Relaxed surfaces of Mg2LiZn3 (P63/mmc)

Miller indices refer to the conventional cell with roughly a = 5.2 Å, c = 8.5 Å. A slab's termination, or an adsorbate's site, needn't be the most stable one. Unless it was free, the lattice is the bulk crystal's, which may come from another functional.

A (30-31) slab (14 Li, 28 Mg and 42 Zn atoms), relaxed in r2SCAN with the first 33 atoms held:
84
Lattice="5.1431 0 0 2.5716 25.885 0 0 0 24.4652" pbc="T T F"
Zn 5.143 10.208 10.466
Zn 3.844 14.523 10.459
Zn 6.443 14.523 10.459
Mg 2.572 11.774 10.724
Li 5.143 20.932 10.816
Mg 5.143 4.206 10.909
Zn 1.272 1.456 11.174
Zn 3.871 1.456 11.174
Zn 2.572 5.771 11.166
Mg 5.143 7.332 11.455
Li 5.143 25.119 11.548
Mg 2.572 17.021 11.64
Zn 5.143 18.581 11.929
Zn 3.844 22.896 11.921
Zn 6.443 22.896 11.921
Mg 2.572 20.146 12.186
Li 2.572 3.42 12.279
Mg 5.143 12.579 12.372
Zn 1.272 9.829 12.637
Zn 3.871 9.829 12.637
Zn 2.572 14.144 12.629
Mg 5.143 15.705 12.918
Li 2.572 7.606 13.01
Mg 2.572 25.393 13.103
Zn 2.572 1.069 13.392
Zn 1.272 5.384 13.384
Zn 3.871 5.384 13.384
Mg 5.143 2.634 13.649
Li 2.572 11.793 13.741
Mg 5.143 20.951 13.834
Zn 3.871 18.202 14.099
Zn 6.415 18.202 14.099
Zn 2.572 22.517 14.091
Li 5.143 0.165 6.834
Mg 5.143 17.969 7.348
Li 5.143 4.143 7.53
Zn 2.573 19.457 7.488
Zn 3.839 23.742 7.56
Zn 6.447 23.742 7.56
Mg 5.144 20.987 7.724
Li 5.144 8.273 8.032
Mg 2.57 13.406 8.009
Zn 5.147 15.102 8.145
Zn 1.343 10.673 8.3
Zn 3.799 10.673 8.301
Mg 2.572 16.532 8.467
Mg 2.572 0.319 8.686
Zn 5.144 1.854 8.943
Zn 1.278 6.044 8.998
Zn 3.864 6.044 8.996
Mg 2.571 3.368 9.237
Li 5.142 12.659 9.162
Mg 2.571 21.762 9.407
Zn 3.828 19.014 9.724
Zn 6.459 19.015 9.723
Zn 5.143 23.273 9.714
Mg 2.571 8.61 10.006
Mg 2.572 24.892 9.973
Li 5.143 16.791 10.076
Li 2.572 15.937 14.479
Mg 5.143 7.832 14.585
Mg 5.144 24.108 14.556
Zn 2.571 9.444 14.825
Zn 3.885 13.713 14.836
Zn 6.401 13.714 14.835
Mg 5.143 10.987 15.152
Mg 2.571 3.472 15.337
Li 2.573 20.071 15.392
Zn 1.283 0.792 15.563
Zn 3.861 0.79 15.561
Zn 5.143 4.94 15.594
Mg 2.571 6.516 15.891
Mg 5.143 16.207 16.09
Zn 3.911 22.052 16.272
Zn 6.376 22.051 16.272
Zn 2.569 17.619 16.409
Mg 5.145 19.326 16.549
Li 2.571 24.452 16.536
Mg 2.571 11.765 16.842
Zn 1.255 9.034 16.964
Zn 3.888 9.034 16.964
Li 5.143 2.671 17.063
Zn 5.142 13.304 17.073
Mg 2.572 14.779 17.217
